Relaxed point defects in Sr4Sc2O6Te (I4/mmm)

Each is one defect in a periodic cell, named by the atoms that it adds and removes. Nearby atoms may have rearranged, and its site needn't be the most stable one. Unless it was free, the lattice is the bulk crystal's, which may come from another functional.

Sc in place of one O atom (O53Sc19Sr36Te9, charge +1, atomic moments summing to 0.9 μB), relaxed in r2SCAN+rVV10:
117
Lattice="12.2481 0 0 0 12.2481 0 6.1241 6.1241 13.4718" pbc="T T T"
Sr 10.248 2.068 1.787
Sr 2.133 6.124 1.802
Sr 6.126 6.124 1.816
Sr 10.216 6.124 1.783
Sr 10.247 10.18 1.778
Sr 2.039 1.971 1.893
Sr 6.184 1.993 1.888
Sr 2.039 10.279 1.892
Sr 6.185 10.256 1.888
O 12.34 6.127 3.221
O 2.092 4.049 3.336
O 10.243 4.174 3.344
O 8.14 6.125 3.279
O 10.243 8.077 3.342
O 2.091 8.202 3.332
O 4.114 2.023 3.42
O 12.181 2.036 3.447
O 6.156 4.044 3.411
O 4.128 6.125 3.386
O 6.157 8.208 3.414
O 4.113 10.229 3.418
O 8.324 10.219 3.45
O 12.176 10.216 3.44
O 6.215 12.25 3.43
O 8.318 2.032 3.454
Sc 12.324 4.135 3.58
Sc 12.323 8.12 3.579
O 2.028 12.25 3.585
Sc 4.124 4.075 3.701
Sc 8.173 4.113 3.659
Sc 8.174 8.137 3.657
Sc 4.123 8.176 3.696
Sc 4.122 12.249 3.766
Sc 8.282 12.248 3.855
Sc 12.18 12.248 3.901
O 10.243 12.265 4.637
Sr 10.308 2.583 5.289
Sr 10.24 6.128 5.322
Sr 10.307 9.677 5.283
Sr 6.184 6.126 5.369
Sr 14.337 6.126 5.369
Sr 14.364 10.078 5.384
Sr 6.13 10.301 5.435
Sr 6.129 14.191 5.435
Sr 14.364 14.414 5.385
O 12.297 4.217 5.586
O 8.268 8.012 5.648
O 12.298 8.043 5.585
O 4.024 4.106 5.683
O 8.265 4.248 5.65
O 4.021 8.145 5.678
O 4.345 12.249 5.723
O 7.878 12.237 5.863
Sc 10.034 12.256 6.595
O 9.68 10.493 7.631
O 9.623 14.013 7.63
O 10.509 6.133 7.683
O 14.175 6.128 7.787
O 6.114 6.151 7.762
O 14.553 10.277 7.813
O 14.558 14.207 7.811
O 6.056 10.138 7.884
O 6.052 14.345 7.882
Sr 12.349 4.235 8.033
Sr 12.349 8.019 8.033
Sr 4.119 4.038 8.087
Sr 8.038 4.008 8.062
Sr 4.126 8.197 8.082
Sr 8.034 8.223 8.061
Sr 4.106 12.245 8.118
Sr 12.788 12.238 8.102
Sr 7.696 12.243 8.281
Sc 10.218 6.124 9.614
Sc 10.149 10.273 9.589
Sc 10.146 14.22 9.581
Sc 6.131 6.125 9.75
Sc 14.293 6.124 9.781
O 10.194 8.212 9.841
O 12.227 10.247 9.848
Sc 14.332 10.177 9.794
O 12.226 14.246 9.848
Sc 14.329 14.31 9.791
O 10.193 16.281 9.829
O 8.196 6.122 9.944
Sc 6.08 10.163 9.898
Sc 6.079 14.327 9.896
O 16.325 6.122 10.024
O 14.26 8.159 10.044
O 14.262 16.333 10.035
O 12.227 6.121 10.092
O 6.136 8.142 10.1
O 8.144 10.229 10.12
O 6.043 12.246 10.116
O 10.173 12.248 10.086
O 14.337 12.244 10.108
O 8.143 14.265 10.128
O 6.134 16.351 10.081
O 16.324 10.157 10.217
O 16.323 14.333 10.216
Sr 12.19 8.188 11.531
Sr 12.208 12.248 11.536
Sr 12.19 16.304 11.529
Sr 16.321 8.117 11.631
Sr 8.221 8.153 11.563
Sr 8.22 16.34 11.561
Sr 16.321 16.377 11.627
Sr 8.2 12.246 11.654
Sr 16.309 12.244 11.668
Te 6.164 6.121 13.377
Te 14.284 6.123 13.41
Te 14.259 10.176 13.434
Te 14.26 14.32 13.434
Te 10.228 6.123 13.459
Te 6.159 10.173 13.464
Te 10.242 10.166 13.461
Te 6.153 14.324 13.459
Te 10.239 14.332 13.464

Sc in place of one O atom (O53Sc19Sr36Te9, charge +3), loosely relaxed in r2SCAN+rVV10:
117
Lattice="12.2481 0 0 0 12.2481 0 6.1241 6.1241 13.4718" pbc="T T T"
Te 4.101 4.056 0.003
Te 4.099 8.187 0.004
Te 8.185 12.248 0.038
Te 12.256 12.247 0.03
Sr 10.235 2.128 1.775
Sr 2.116 6.126 1.816
Sr 6.12 6.125 1.818
Sr 10.221 6.123 1.788
Sr 10.235 10.118 1.774
Sr 2.041 1.989 1.889
Sr 6.157 1.999 1.862
Sr 6.157 10.249 1.862
Sr 2.042 10.26 1.89
O 10.23 4.162 3.325
O 8.132 6.123 3.345
O 12.338 6.125 3.267
O 10.23 8.086 3.325
O 4.106 2.024 3.411
O 8.31 2.01 3.401
O 12.164 2.02 3.448
O 2.079 4.049 3.419
O 6.148 4.04 3.36
O 4.115 6.126 3.415
O 2.079 8.202 3.42
O 6.147 8.208 3.359
O 4.107 10.228 3.412
O 8.309 10.239 3.401
O 12.163 10.229 3.447
O 6.183 12.25 3.484
Sc 8.147 4.105 3.636
Sc 12.316 4.129 3.621
Sc 8.146 8.142 3.632
Sc 12.315 8.122 3.622
O 2.027 12.249 3.572
Sc 4.126 4.076 3.69
Sc 4.126 8.176 3.691
Sc 8.19 12.249 3.84
Sc 4.122 12.25 3.753
Sc 12.244 12.248 3.886
O 10.238 12.248 4.356
Sr 10.271 2.59 5.232
Sr 10.268 9.66 5.232
Sr 10.236 6.124 5.328
Sr 6.134 6.125 5.372
Sr 14.303 6.126 5.35
Sr 6.108 10.192 5.435
Sr 14.474 10.158 5.393
Sr 6.104 14.306 5.436
Sr 14.473 14.341 5.392
O 8.211 4.098 5.635
O 12.181 4.225 5.626
O 12.178 8.024 5.627
O 8.213 8.15 5.633
O 4.159 4.052 5.681
O 4.16 8.2 5.681
O 4.135 12.248 5.722
O 8.003 12.25 5.868
Sc 10.011 12.25 6.438
O 10.143 10.618 7.579
O 10.145 13.879 7.581
O 10.057 6.12 7.704
O 6.268 6.126 7.782
O 14.207 6.123 7.757
O 14.409 10.172 7.813
O 14.408 14.323 7.812
O 6.008 10.242 7.853
O 6.008 14.253 7.856
Sr 4.107 4.02 8.092
Sr 8.097 4.197 8.065
Sr 12.381 4.152 8.066
Sr 8.095 8.051 8.064
Sr 12.382 8.094 8.066
Sr 4.108 8.225 8.092
Sr 4.091 12.248 8.129
Sr 12.592 12.247 8.212
Sr 7.71 12.249 8.288
Sc 10.189 10.281 9.619
Sc 10.19 14.215 9.621
Sc 10.196 6.123 9.657
Sc 14.302 6.122 9.746
Sc 6.132 6.125 9.773
O 10.205 8.22 9.844
Sc 14.323 10.173 9.809
Sc 14.322 14.319 9.808
O 10.205 16.276 9.848
Sc 6.087 10.17 9.852
O 12.236 10.234 9.926
Sc 6.087 14.327 9.855
O 12.237 14.26 9.928
O 12.228 6.123 9.997
O 16.337 6.123 10.011
O 8.167 10.246 10
O 8.167 14.251 10.002
O 8.185 6.125 10.091
O 6.14 8.15 10.084
O 14.266 8.146 10.073
O 6.071 12.248 10.135
O 14.322 12.246 10.051
O 6.141 16.347 10.083
O 14.266 16.347 10.073
O 16.324 10.164 10.175
O 10.214 12.248 10.155
O 16.324 14.33 10.174
Sr 12.202 8.172 11.547
Sr 12.202 16.322 11.549
Sr 16.326 8.124 11.625
Sr 8.211 8.176 11.574
Sr 8.197 12.249 11.645
Sr 12.228 12.247 11.607
Sr 8.211 16.321 11.577
Sr 16.325 16.37 11.624
Sr 16.322 12.247 11.653
Te 14.259 10.188 13.439
Te 14.267 14.304 13.443
Te 10.214 6.132 13.455
Te 6.173 10.187 13.466
Te 6.166 14.308 13.467

Sc in place of one O atom (O53Sc19Sr36Te9, charge +5), relaxed in r2SCAN+rVV10:
117
Lattice="12.2481 0 0 0 12.2481 0 6.1241 6.1241 13.4718" pbc="T T T"
Te 8.193 12.246 0.075
Te 12.236 12.247 0.257
Sr 10.217 2.239 1.67
Sr 10.217 10.011 1.671
Sr 6.113 2.013 1.819
Sr 2.108 2.09 1.798
Sr 2.141 6.124 1.79
Sr 6.141 6.125 1.815
Sr 10.213 6.124 1.771
Sr 2.108 10.16 1.798
Sr 6.113 10.237 1.818
O 12.142 2.017 3.321
O 2.1 4.065 3.33
O 10.247 4.188 3.327
O 12.35 6.125 3.275
O 10.246 8.06 3.328
O 2.1 8.186 3.329
O 12.142 10.232 3.322
O 8.483 1.949 3.447
O 4.069 2.003 3.399
O 6.174 3.967 3.408
O 4.176 6.126 3.426
O 8.115 6.124 3.368
O 6.174 8.282 3.407
O 4.07 10.247 3.398
O 8.481 10.299 3.447
O 6.177 12.25 3.414
Sc 12.326 4.133 3.561
Sc 12.327 8.117 3.56
Sc 12.318 12.249 3.562
Sc 4.141 4.076 3.677
Sc 8.179 4.092 3.655
Sc 4.14 8.175 3.677
Sc 8.179 8.156 3.655
Sc 4.1 12.249 3.827
Sc 8.077 12.248 3.769
O 1.98 12.248 3.929
Sr 10.341 2.551 5.231
Sr 10.341 9.697 5.229
O 11.134 12.248 5.237
Sr 10.189 6.124 5.314
Sr 14.32 6.125 5.336
Sr 6.178 6.125 5.352
Sr 14.387 9.994 5.362
Sr 14.388 14.503 5.361
Sr 6.048 10.189 5.47
Sr 6.048 14.308 5.469
O 8.289 4.14 5.645
O 12.324 4.072 5.573
O 8.287 8.109 5.645
O 12.324 8.177 5.573
O 4.066 4.012 5.666
O 4.066 8.238 5.666
O 4.439 12.249 5.752
O 8.049 12.247 5.819
Sc 9.847 12.248 6.674
O 10.162 10.531 7.611
O 10.165 13.963 7.612
O 10.427 6.124 7.69
O 14.186 6.122 7.744
O 14.284 14.133 7.749
O 6.114 6.122 7.762
O 14.284 10.362 7.75
O 6.081 10.124 7.881
O 6.081 14.372 7.88
Sr 12.298 4.214 8.04
Sr 12.299 8.033 8.04
Sr 4.108 4.085 8.093
Sr 8.038 4.079 8.084
Sr 4.108 8.163 8.093
Sr 8.038 8.169 8.083
Sr 3.99 12.247 8.115
Sr 12.555 12.249 8.207
Sr 7.572 12.248 8.33
Sc 10.203 6.123 9.642
Sc 6.107 6.123 9.745
Sc 14.269 6.123 9.728
Sc 10.173 10.265 9.656
Sc 10.173 14.229 9.656
Sc 14.266 10.182 9.754
Sc 14.267 14.314 9.752
O 10.171 8.207 9.872
Sc 6.045 10.148 9.895
Sc 6.045 14.347 9.892
O 10.172 16.287 9.871
O 8.164 6.122 9.99
O 16.306 6.123 10.045
O 14.245 8.157 10.014
O 8.132 10.244 10.019
O 12.206 10.24 9.965
O 8.133 14.252 10.018
O 12.207 14.255 9.966
O 14.244 16.338 10.014
O 12.221 6.124 10.077
O 6.109 8.128 10.148
O 16.274 10.158 10.116
O 6.003 12.248 10.102
O 10.18 12.247 10.11
O 14.261 12.248 10.071
O 16.274 14.338 10.115
O 6.109 16.367 10.15
Sr 12.196 8.172 11.544
Sr 12.196 16.323 11.543
Sr 16.274 8.125 11.61
Sr 8.203 8.16 11.564
Sr 8.186 12.249 11.642
Sr 12.207 12.248 11.612
Sr 16.257 12.249 11.627
Sr 8.203 16.335 11.565
Sr 16.274 16.37 11.61
Te 10.188 6.121 13.442
Te 6.151 10.211 13.404
Te 14.243 10.203 13.442
Te 6.156 14.285 13.403
Te 14.241 14.296 13.44
Te 10.23 10.194 13.457
Te 10.229 14.308 13.454

Sc in place of one O atom (O53Sc19Sr36Te9, charge -1, atomic moments summing to 1 μB), relaxed in r2SCAN+rVV10:
117
Lattice="12.2481 0 0 0 12.2481 0 6.1241 6.1241 13.4718" pbc="T T T"
Te 4.115 4.042 0.038
Te 4.112 8.206 0.043
Sr 10.226 2.052 1.811
Sr 2.11 6.125 1.792
Sr 6.118 6.123 1.819
Sr 10.2 6.125 1.795
Sr 10.223 10.196 1.804
Sr 2.007 1.968 1.892
Sr 6.171 1.984 1.879
Sr 2.007 10.283 1.888
Sr 6.171 10.264 1.877
O 12.309 6.128 3.192
O 2.07 4.053 3.314
O 8.125 6.124 3.265
O 2.069 8.199 3.317
O 6.141 12.247 3.334
O 4.081 2.026 3.407
O 12.152 2.039 3.447
O 6.14 4.044 3.412
O 10.224 4.169 3.352
O 4.109 6.124 3.364
O 10.222 8.083 3.351
O 6.141 8.206 3.411
O 4.079 10.223 3.408
O 12.147 10.216 3.437
O 8.288 2.023 3.464
O 8.292 10.225 3.465
O 1.982 12.25 3.544
Sc 12.303 4.133 3.585
Sc 12.302 8.123 3.585
Sc 4.1 4.079 3.675
Sc 8.16 4.108 3.668
Sc 8.16 8.14 3.667
Sc 4.101 8.17 3.672
Sc 4.073 12.249 3.742
Sc 8.215 12.249 3.941
Sc 12.137 12.248 3.935
O 10.19 12.257 4.766
Sr 10.291 2.555 5.331
Sr 10.242 6.127 5.318
Sr 10.286 9.707 5.323
Sr 6.188 6.124 5.376
Sr 14.33 6.125 5.372
Sr 14.336 10.071 5.404
Sr 6.033 10.281 5.418
Sr 6.035 14.208 5.421
Sr 14.324 14.427 5.41
O 12.332 4.258 5.573
O 8.248 7.968 5.65
O 12.325 8.01 5.576
O 3.997 4.113 5.659
O 8.245 4.283 5.65
O 4.003 8.133 5.656
O 4.221 12.245 5.706
O 7.5 12.24 5.772
Sc 10.312 12.262 6.778
O 10.608 6.133 7.648
O 9.423 10.514 7.557
O 9.381 13.977 7.551
O 6.036 6.129 7.764
O 14.258 6.131 7.81
O 14.628 10.192 7.842
O 14.636 14.295 7.85
O 5.991 10.115 7.877
O 5.98 14.368 7.878
Sr 12.404 4.198 8.022
Sr 12.403 8.044 8.023
Sr 8.059 3.921 8.059
Sr 4.129 4.073 8.078
Sr 4.13 8.168 8.076
Sr 8.063 8.316 8.059
Sr 4.138 12.248 8.12
Sr 7.647 12.241 8.137
Sr 12.971 12.256 8.095
Sc 10.242 14.126 9.434
Sc 10.232 10.365 9.454
Sc 10.26 6.123 9.556
Sc 6.166 6.123 9.744
O 10.249 16.248 9.739
Sc 14.32 6.125 9.813
O 10.245 8.246 9.751
Sc 14.379 10.169 9.826
Sc 14.382 14.325 9.836
O 8.24 6.121 9.91
Sc 6.107 10.166 9.885
Sc 6.106 14.325 9.886
O 12.296 10.26 9.951
O 12.301 14.233 9.962
O 12.252 6.124 10.102
O 16.358 6.125 10.073
O 6.179 8.14 10.104
O 14.295 8.152 10.092
O 8.171 10.228 10.092
O 6.048 12.245 10.098
O 14.43 12.245 10.133
O 8.168 14.267 10.091
O 14.299 16.344 10.088
O 6.175 16.353 10.097
O 10.182 12.248 10.223
O 16.364 10.145 10.288
O 16.365 14.346 10.298
Sr 8.285 8.182 11.519
Sr 12.193 8.214 11.512
Sr 8.286 16.308 11.514
Sr 12.193 16.279 11.51
Sr 12.235 12.247 11.551
Sr 8.219 12.252 11.607
Sr 16.366 16.391 11.649
Sr 16.365 8.106 11.65
Sr 16.352 12.245 11.691
Te 6.193 6.127 13.365
Te 10.229 6.123 13.425
Te 14.288 6.125 13.401
Te 6.169 10.176 13.469
Te 14.278 10.179 13.463
Te 6.166 14.322 13.466
Te 14.277 14.312 13.46

Sc in place of one O atom (O53Sc19Sr36Te9, charge -3), relaxed in r2SCAN+rVV10:
117
Lattice="12.2481 0 0 0 12.2481 0 6.1241 6.1241 13.4718" pbc="T T T"
Te 0.042 4.052 0
Te 8.16 4.057 0.02
Te 8.16 8.193 0.013
Te 4.112 4.036 0.08
Te 4.115 8.213 0.078
Sr 10.234 2.027 1.824
Sr 2.112 6.124 1.794
Sr 6.123 6.124 1.84
Sr 10.198 6.125 1.809
Sr 10.232 10.215 1.83
Sr 1.995 1.964 1.883
Sr 6.177 1.984 1.882
Sr 1.995 10.286 1.884
Sr 6.178 10.261 1.883
O 12.31 6.124 3.168
O 2.071 4.059 3.31
O 8.128 6.123 3.271
O 2.072 8.189 3.305
O 6.124 12.246 3.301
O 4.08 2.03 3.396
O 6.142 4.05 3.424
O 10.226 4.174 3.379
O 4.109 6.123 3.362
O 10.228 8.07 3.39
O 6.141 8.196 3.426
O 4.08 10.219 3.407
O 8.27 2.034 3.479
O 12.168 2.056 3.471
O 8.267 10.21 3.48
O 12.171 10.19 3.476
O 1.982 12.25 3.463
Sc 12.305 4.133 3.594
Sc 12.308 8.113 3.594
Sc 4.097 4.078 3.668
Sc 8.167 4.104 3.685
Sc 8.166 8.141 3.69
Sc 4.096 8.17 3.67
Sc 4.058 12.248 3.713
Sc 8.252 12.246 3.927
Sc 12.101 12.248 3.912
O 10.173 12.242 4.818
Sr 10.245 6.119 5.329
Sr 10.305 2.537 5.362
Sr 6.191 6.124 5.389
Sr 14.335 6.123 5.382
Sr 10.309 9.704 5.367
Sr 14.292 10.081 5.404
Sr 6.023 10.29 5.399
Sr 6.022 14.206 5.399
Sr 14.308 14.404 5.401
O 4.002 4.117 5.649
O 12.351 4.279 5.575
O 12.373 7.975 5.575
O 3.998 8.12 5.65
O 8.248 4.302 5.664
O 8.241 7.94 5.667
O 7.427 12.248 5.739
O 4.163 12.26 5.682
Sc 10.293 12.242 6.84
O 9.307 10.526 7.52
O 9.313 13.965 7.52
O 10.66 6.138 7.634
O 5.965 6.126 7.758
O 14.31 6.125 7.812
O 14.646 10.161 7.845
O 14.64 14.346 7.845
O 5.93 10.138 7.859
O 5.934 14.361 7.859
Sr 12.41 4.177 8.023
Sr 12.41 8.067 8.025
Sr 8.099 3.868 8.067
Sr 4.126 4.096 8.063
Sr 4.127 8.151 8.063
Sr 8.103 8.373 8.068
Sr 4.122 12.247 8.095
Sr 7.606 12.248 8.099
Sr 12.986 12.249 8.071
Sc 10.293 10.473 9.423
Sc 10.292 14.025 9.422
Sc 10.272 6.126 9.53
Sc 6.177 6.124 9.733
O 10.259 8.259 9.718
O 10.259 16.241 9.71
Sc 14.323 6.124 9.817
Sc 14.389 10.169 9.828
Sc 14.388 14.329 9.83
O 8.249 6.126 9.866
Sc 6.094 10.175 9.862
Sc 6.094 14.323 9.862
O 12.33 10.274 10.027
O 12.328 14.228 10.02
O 12.256 6.125 10.1
O 16.364 6.125 10.085
O 6.184 8.148 10.073
O 14.301 8.151 10.098
O 8.143 10.259 10.071
O 6.011 12.249 10.084
O 14.465 12.249 10.113
O 8.143 14.24 10.068
O 14.301 16.348 10.101
O 6.185 16.35 10.072
O 16.363 10.138 10.323
O 16.363 14.361 10.322
O 10.201 12.25 10.408
Sr 8.308 8.211 11.475
Sr 12.183 8.226 11.497
Sr 8.309 16.287 11.475
Sr 12.183 16.273 11.496
Sr 16.374 8.099 11.65
Sr 8.19 12.25 11.61
Sr 12.275 12.25 11.59
Sr 16.374 16.4 11.65
Sr 16.352 12.249 11.689
Te 6.233 6.123 13.3
Te 10.226 6.122 13.409
Te 14.287 6.127 13.392
Te 6.167 14.325 13.469

Sc in place of one O atom (O53Sc19Sr36Te9, charge +2, atomic moments summing to 0.5 μB), loosely relaxed in r2SCAN+rVV10:
117
Lattice="12.2481 0 0 0 12.2481 0 6.1241 6.1241 13.4718" pbc="T T T"
Te 4.103 4.046 0.008
Te 0.016 8.193 -0.001
Te 4.099 8.199 0.01
Te 8.197 12.246 0.036
Te 12.245 12.242 0.004
Sr 10.24 2.1 1.807
Sr 2.128 6.125 1.808
Sr 6.115 6.124 1.82
Sr 10.212 6.126 1.778
Sr 10.237 10.149 1.808
Sr 2.045 1.973 1.903
Sr 6.15 2.007 1.874
Sr 6.149 10.24 1.876
Sr 2.045 10.275 1.904
O 12.329 6.127 3.236
O 10.234 4.159 3.314
O 8.139 6.124 3.293
O 10.233 8.093 3.315
O 4.103 2.024 3.432
O 8.29 2.027 3.415
O 12.182 2.023 3.419
O 2.084 4.054 3.363
O 6.148 4.05 3.408
O 4.118 6.125 3.404
O 2.083 8.196 3.365
O 6.148 8.199 3.413
O 4.103 10.225 3.435
O 8.288 10.222 3.417
O 12.181 10.23 3.417
O 6.178 12.249 3.416
Sc 8.158 4.112 3.648
Sc 12.317 4.131 3.581
Sc 8.159 8.136 3.65
Sc 12.315 8.123 3.583
Sc 4.12 4.079 3.705
Sc 4.119 8.17 3.708
O 2.039 12.25 3.662
Sc 4.125 12.249 3.794
Sc 8.184 12.249 3.837
Sc 12.252 12.249 3.974
O 10.22 12.249 4.302
Sr 10.288 2.587 5.251
Sr 10.23 6.126 5.323
Sr 10.288 9.67 5.253
Sr 6.173 6.123 5.374
Sr 14.306 6.125 5.362
Sr 14.384 10.063 5.397
Sr 6.103 10.253 5.442
Sr 6.103 14.246 5.443
Sr 14.383 14.433 5.396
O 8.26 4.21 5.643
O 12.251 4.205 5.589
O 8.267 8.04 5.646
O 12.249 8.049 5.592
O 4.061 4.087 5.692
O 4.055 8.16 5.694
O 4.373 12.25 5.744
O 7.958 12.25 5.83
Sc 10.077 12.256 6.403
O 9.87 10.6 7.612
O 9.844 13.914 7.613
O 10.407 6.116 7.706
O 6.212 6.128 7.777
O 14.138 6.123 7.772
O 14.515 10.282 7.807
O 14.52 14.207 7.805
O 6.076 10.128 7.868
O 6.076 14.364 7.871
Sr 12.316 4.228 8.043
Sr 12.319 8.017 8.046
Sr 4.123 4.019 8.096
Sr 8.054 4.076 8.069
Sr 4.124 8.224 8.097
Sr 8.049 8.165 8.071
Sr 4.09 12.248 8.125
Sr 12.692 12.241 8.111
Sr 7.765 12.25 8.262
Sc 10.167 10.291 9.599
Sc 10.165 14.205 9.6
Sc 10.211 6.123 9.656
Sc 6.133 6.124 9.762
Sc 14.29 6.122 9.753
O 10.197 8.218 9.838
Sc 14.324 10.182 9.789
Sc 14.322 14.308 9.785
O 10.196 16.276 9.846
Sc 6.093 10.169 9.873
O 12.23 10.24 9.866
Sc 6.092 14.326 9.876
O 12.229 14.254 9.86
O 8.193 6.124 10.017
O 16.326 6.122 10.009
O 14.264 8.155 10.05
O 14.265 16.337 10.049
O 12.231 6.123 10.096
O 6.137 8.142 10.113
O 8.155 10.232 10.079
O 6.062 12.247 10.096
O 14.321 12.246 10.095
O 8.153 14.262 10.086
O 6.137 16.354 10.11
O 16.327 10.162 10.188
O 10.184 12.248 10.163
O 16.326 14.332 10.188
Sr 12.198 8.189 11.541
Sr 12.196 16.304 11.541
Sr 16.32 8.124 11.626
Sr 8.218 8.17 11.577
Sr 12.217 12.247 11.565
Sr 8.218 16.327 11.579
Sr 16.319 16.37 11.626
Sr 8.197 12.247 11.656
Sr 16.315 12.246 11.651
Te 14.277 10.185 13.437
Te 14.279 14.313 13.44
Te 10.219 6.127 13.452
Te 6.148 10.182 13.469

Sc in place of one O atom (O53Sc19Sr36Te9, charge +4, atomic moments summing to 0.4 μB), relaxed in r2SCAN+rVV10:
117
Lattice="12.2481 0 0 0 12.2481 0 6.1241 6.1241 13.4718" pbc="T T T"
Te 8.167 12.247 0.051
Te 12.243 12.248 0.062
Sr 10.207 2.146 1.724
Sr 10.207 10.103 1.724
Sr 2.05 2.016 1.836
Sr 6.118 2.021 1.83
Sr 2.091 6.124 1.799
Sr 6.092 6.123 1.803
Sr 10.202 6.124 1.778
Sr 2.049 10.235 1.836
Sr 6.118 10.228 1.829
O 2.054 4.036 3.34
O 10.217 4.173 3.338
O 8.104 6.124 3.304
O 12.322 6.125 3.331
O 10.217 8.077 3.337
O 2.054 8.214 3.34
O 4.079 2.014 3.39
O 8.323 2.014 3.412
O 12.111 2.004 3.388
O 6.126 4.03 3.402
O 4.092 6.125 3.421
O 6.126 8.22 3.401
O 4.079 10.237 3.391
O 8.323 10.235 3.412
O 12.111 10.246 3.388
O 6.178 12.249 3.436
Sc 8.139 4.112 3.626
Sc 12.291 4.116 3.59
Sc 8.139 8.137 3.625
Sc 12.292 8.134 3.59
Sc 4.089 4.075 3.669
Sc 4.089 8.176 3.668
Sc 8.139 12.249 3.713
O 1.991 12.25 3.659
Sc 4.095 12.25 3.768
Sc 12.25 12.249 3.751
Sr 10.241 2.565 5.237
Sr 10.241 9.683 5.236
Sr 6.153 6.126 5.339
Sr 10.177 6.124 5.314
Sr 14.296 6.125 5.34
Sr 14.352 10.052 5.378
Sr 6.027 10.182 5.401
Sr 6.025 14.317 5.401
Sr 14.352 14.446 5.378
O 12.267 4.058 5.602
O 8.26 4.171 5.63
O 8.259 8.078 5.629
O 12.267 8.191 5.602
O 4.029 4.005 5.66
O 4.03 8.245 5.66
O 8.284 12.249 5.739
O 11.842 12.247 5.738
O 4.331 12.25 5.714
Sc 10.071 12.247 6.635
O 10.067 10.534 7.625
O 10.07 13.959 7.626
O 6.094 6.123 7.749
O 10.424 6.124 7.694
O 14.189 6.123 7.756
O 6.109 10.171 7.827
O 14.363 10.337 7.78
O 14.361 14.158 7.78
O 6.109 14.325 7.827
Sr 4.094 4.081 8.083
Sr 8.043 4.079 8.077
Sr 12.303 4.215 8.059
Sr 12.303 8.032 8.059
Sr 4.094 8.167 8.083
Sr 8.044 8.168 8.076
Sr 4.043 12.248 8.105
Sr 12.662 12.247 8.184
Sr 7.677 12.249 8.253
Sc 10.205 6.123 9.647
Sc 6.108 6.123 9.738
Sc 14.279 6.123 9.747
Sc 10.18 10.272 9.662
Sc 10.18 14.222 9.662
Sc 6.073 10.165 9.838
Sc 14.301 10.18 9.782
Sc 6.072 14.331 9.839
Sc 14.3 14.314 9.782
O 10.185 8.21 9.873
O 12.225 10.239 9.942
O 12.225 14.254 9.943
O 10.186 16.285 9.873
O 8.17 6.122 9.963
O 16.313 6.123 10.04
O 14.259 8.157 10.031
O 8.144 10.237 10.03
O 8.145 14.259 10.03
O 14.258 16.338 10.031
O 12.228 6.124 10.081
O 6.123 8.142 10.086
O 16.309 10.164 10.126
O 6.048 12.248 10.072
O 10.185 12.247 10.137
O 14.302 12.247 10.099
O 16.309 14.332 10.125
O 6.122 16.353 10.088
Sr 16.308 8.129 11.613
Sr 8.194 8.16 11.565
Sr 12.2 8.176 11.554
Sr 8.176 12.249 11.638
Sr 12.217 12.247 11.605
Sr 16.3 12.248 11.63
Sr 8.194 16.335 11.566
Sr 12.2 16.319 11.554
Sr 16.307 16.366 11.613
Te 10.201 6.123 13.446
Te 6.141 10.2 13.441
Te 14.255 10.196 13.439
Te 6.143 14.297 13.441
Te 14.252 14.302 13.438
Te 10.202 10.178 13.463
Te 10.205 14.319 13.463
